Relaxed crystal structures

BaMnO3 (P63/mmc), relaxed in r2SCAN+U+rVV10:
{"group": "P6_3/mmc", "cell": {"a": 5.679, "c": 4.821}, "sites": [["Ba", "2c", "1/3", "2/3", 0.25], ["Mn", "2a", 0, 0, 0], ["O", "6h", 0.8508, 0.7016, 0.25]]}

Ba2MnO2(BO3) (Ima2), relaxed in r2SCAN+U+rVV10:
{"group": "Ima2", "cell": {"a": 15.026, "b": 5.711, "c": 5.632}, "sites": [["Mn", "4a", 0, 0, 0], ["Ba", "8c", 0.1294, 0.4922, 1.0028], ["B", "4b", 0.25, 0.0272, 0.0407], ["O", "4b", 0.25, 0.2015, 0.2081], ["O", "8c", 0.1678, 0.9363, 0.9735], ["O", "8c", 0.0042, 0.2488, 0.2503]]}
